Relaxed structures: Fm-3m LiF(100) on Fm-3m NaF(100)

5 cells of LiF(100) on 4 of NaF(100), with [031] along [011]; the film is strained by +2.5% and +2.5% in the plane and −1.4% along its normal. The learned potential PET-MAD placed the film on the substrate, for up to three pairs of terminations. DFT then relaxed up to 6 Å on each side of the interface, with the rest of the substrate held and the rest of the film rigid, and the same atoms of each slab alone.

The interface (77 F, 45 Li and 32 Na atoms), relaxed in r2SCAN+rVV10:
154
Lattice="6.4288 0 0 0 6.4288 0 0 0 48" pbc="T T F"
Na 1.608 1.605 6.903
Na 4.822 1.605 6.903
F 0.002 3.213 6.867
F 3.216 3.213 6.867
Na 1.608 4.819 6.903
Na 4.822 4.819 6.903
F 0.002 6.427 6.867
F 3.216 6.427 6.867
Na 0.006 0.003 9.178
Na 3.22 0.003 9.178
F 1.615 1.611 9.184
F 4.829 1.611 9.184
Na 0.006 3.217 9.178
Na 3.22 3.217 9.178
F 1.615 4.825 9.184
F 4.829 4.825 9.184
F 0 0 11.472
F 3.214 0 11.472
Na 1.607 1.607 11.472
Na 4.822 1.607 11.472
F 0 3.214 11.472
F 3.214 3.214 11.472
Na 1.607 4.822 11.472
Na 4.822 4.822 11.472
Na 0 0 13.745
Na 3.214 0 13.745
F 1.607 1.607 13.745
F 4.822 1.607 13.745
Na 0 3.214 13.745
Na 3.214 3.214 13.745
F 1.607 4.822 13.745
F 4.822 4.822 13.745
F 0 0 16.018
F 3.214 0 16.018
Na 1.607 1.607 16.018
Na 4.822 1.607 16.018
F 0 3.214 16.018
F 3.214 3.214 16.018
Na 1.607 4.822 16.018
Na 4.822 4.822 16.018
Na 0.002 0 18.307
Na 3.212 0 18.306
F 1.607 1.604 18.303
F 4.821 1.605 18.298
Na 0.002 3.209 18.306
Na 3.212 3.209 18.306
F 1.607 4.819 18.298
F 4.821 4.819 18.301
F 0.013 0.007 20.59
F 3.202 0.009 20.59
Na 1.608 1.601 20.61
Na 4.819 1.603 20.587
F 0.012 3.195 20.589
F 3.2 3.197 20.59
Na 1.607 4.816 20.586
Na 4.819 4.816 20.579
F 4.816 1.61 22.835
F 1.608 4.807 22.832
F 4.82 4.82 22.793
Na 3.252 0.021 22.891
Na 3.183 3.241 22.89
Na 6.394 3.177 22.88
Na 0.029 6.384 22.883
F 1.607 1.587 23.093
Li 1.615 1.539 25.133
F 3.545 0.781 25.364
F 6.147 2.258 25.38
F 2.366 3.443 25.366
F 0.885 6.046 25.377
Li 5.415 0.218 25.54
Li 4.276 2.795 25.521
Li 0.341 4.171 25.538
F 4.848 4.728 25.535
Li 2.928 5.307 25.526
F 5.477 0.259 27.413
Li 3.509 0.875 27.384
F 1.631 1.523 27.382
Li 6.176 2.166 27.384
F 4.206 2.777 27.407
Li 2.277 3.403 27.383
F 0.372 4.1 27.412
Li 4.843 4.729 27.438
F 2.89 5.371 27.407
Li 0.986 6.071 27.383
Li 5.482 0.244 29.365
F 3.551 0.872 29.358
Li 1.629 1.52 29.364
F 6.136 2.168 29.357
Li 4.205 2.792 29.365
F 2.278 3.443 29.357
Li 0.356 4.096 29.365
F 4.843 4.733 29.358
Li 2.904 5.372 29.365
F 0.982 6.027 29.357
F 5.487 0.234 31.321
Li 3.558 0.877 31.321
F 1.629 1.52 31.321
Li 6.13 2.163 31.321
F 4.201 2.805 31.321
Li 2.272 3.448 31.321
F 0.344 4.091 31.321
Li 4.844 4.734 31.321
F 2.915 5.377 31.321
Li 0.987 6.02 31.321
Li 5.487 0.234 33.277
F 3.558 0.877 33.277
Li 1.629 1.52 33.277
F 6.13 2.163 33.277
Li 4.201 2.805 33.277
F 2.272 3.448 33.277
Li 0.344 4.091 33.277
F 4.844 4.734 33.277
Li 2.915 5.377 33.277
F 0.987 6.02 33.277
F 5.487 0.234 35.234
Li 3.558 0.877 35.234
F 1.629 1.52 35.234
Li 6.13 2.163 35.234
F 4.201 2.805 35.234
Li 2.272 3.448 35.234
F 0.344 4.091 35.234
Li 4.844 4.734 35.234
F 2.915 5.377 35.234
Li 0.987 6.02 35.234
Li 5.487 0.234 37.19
F 3.558 0.877 37.19
Li 1.629 1.52 37.19
F 6.13 2.163 37.19
Li 4.201 2.805 37.19
F 2.272 3.448 37.19
Li 0.344 4.091 37.19
F 4.844 4.734 37.19
Li 2.915 5.377 37.19
F 0.987 6.02 37.19
F 5.487 0.234 39.15
F 1.63 1.519 39.15
F 4.202 2.805 39.15
F 0.344 4.091 39.15
F 2.916 5.377 39.15
Li 3.564 0.879 39.162
Li 6.136 2.165 39.162
Li 2.278 3.45 39.162
Li 4.85 4.736 39.162
Li 0.993 6.022 39.162
Li 5.488 0.232 41.07
F 3.561 0.878 41.149
Li 1.631 1.517 41.07
F 6.132 2.163 41.149
Li 4.202 2.803 41.07
F 2.275 3.449 41.149
Li 0.345 4.089 41.07
F 4.846 4.735 41.149
Li 2.917 5.375 41.07
F 0.989 6.021 41.149

The strained slab of Fm-3m LiF(100) alone (45 F and 45 Li atoms), relaxed in r2SCAN+rVV10:
90
Lattice="6.4288 0 0 0 6.4288 0 0 0 28.8" pbc="T T F"
F 3.558 0.873 6.543
F 6.13 2.159 6.543
F 2.272 3.445 6.543
F 4.844 4.731 6.543
F 0.987 6.018 6.543
Li 5.489 0.225 6.601
Li 1.63 1.511 6.602
Li 4.199 2.798 6.602
Li 0.342 4.08 6.603
Li 2.915 5.371 6.602
F 5.487 0.231 8.527
Li 3.556 0.871 8.515
F 1.629 1.516 8.528
Li 6.127 2.157 8.515
F 4.201 2.802 8.527
Li 2.27 3.443 8.515
F 0.344 4.088 8.527
Li 4.84 4.729 8.515
F 2.916 5.374 8.527
Li 0.984 6.016 8.515
Li 5.483 0.231 10.486
F 3.558 0.873 10.485
Li 1.626 1.516 10.485
F 6.128 2.159 10.485
Li 4.199 2.801 10.485
F 2.272 3.446 10.485
Li 0.339 4.089 10.486
F 4.844 4.731 10.485
Li 2.912 5.373 10.486
F 0.986 6.017 10.485
F 5.485 0.232 12.446
Li 3.556 0.875 12.446
F 1.628 1.517 12.446
Li 6.128 2.16 12.446
F 4.199 2.803 12.446
Li 2.271 3.446 12.446
F 0.342 4.089 12.446
Li 4.842 4.732 12.446
F 2.913 5.375 12.446
Li 0.985 6.018 12.446
Li 5.485 0.232 14.402
F 3.556 0.875 14.402
Li 1.628 1.517 14.402
F 6.128 2.16 14.402
Li 4.199 2.803 14.402
F 2.271 3.446 14.402
Li 0.342 4.089 14.402
F 4.842 4.732 14.402
Li 2.913 5.375 14.402
F 0.985 6.018 14.402
F 5.485 0.232 16.359
Li 3.556 0.875 16.359
F 1.628 1.517 16.359
Li 6.128 2.16 16.359
F 4.199 2.803 16.359
Li 2.271 3.446 16.359
F 0.342 4.089 16.359
Li 4.842 4.732 16.359
F 2.913 5.375 16.359
Li 0.985 6.018 16.359
Li 5.485 0.232 18.315
F 3.556 0.875 18.315
Li 1.628 1.517 18.315
F 6.128 2.16 18.315
Li 4.199 2.803 18.315
F 2.271 3.446 18.315
Li 0.342 4.089 18.315
F 4.842 4.732 18.315
Li 2.913 5.375 18.315
F 0.985 6.018 18.315
F 5.486 0.231 20.275
Li 3.562 0.877 20.287
F 1.628 1.517 20.275
Li 6.134 2.162 20.287
F 4.2 2.803 20.275
Li 2.276 3.448 20.287
F 0.343 4.089 20.275
Li 4.848 4.734 20.287
F 2.914 5.374 20.275
Li 0.991 6.02 20.287
Li 5.486 0.229 22.195
Li 1.629 1.515 22.195
Li 4.201 2.801 22.195
Li 0.343 4.087 22.195
Li 2.915 5.372 22.195
F 3.559 0.875 22.274
F 6.13 2.161 22.274
F 2.273 3.447 22.274
F 4.844 4.733 22.274
F 0.987 6.019 22.274
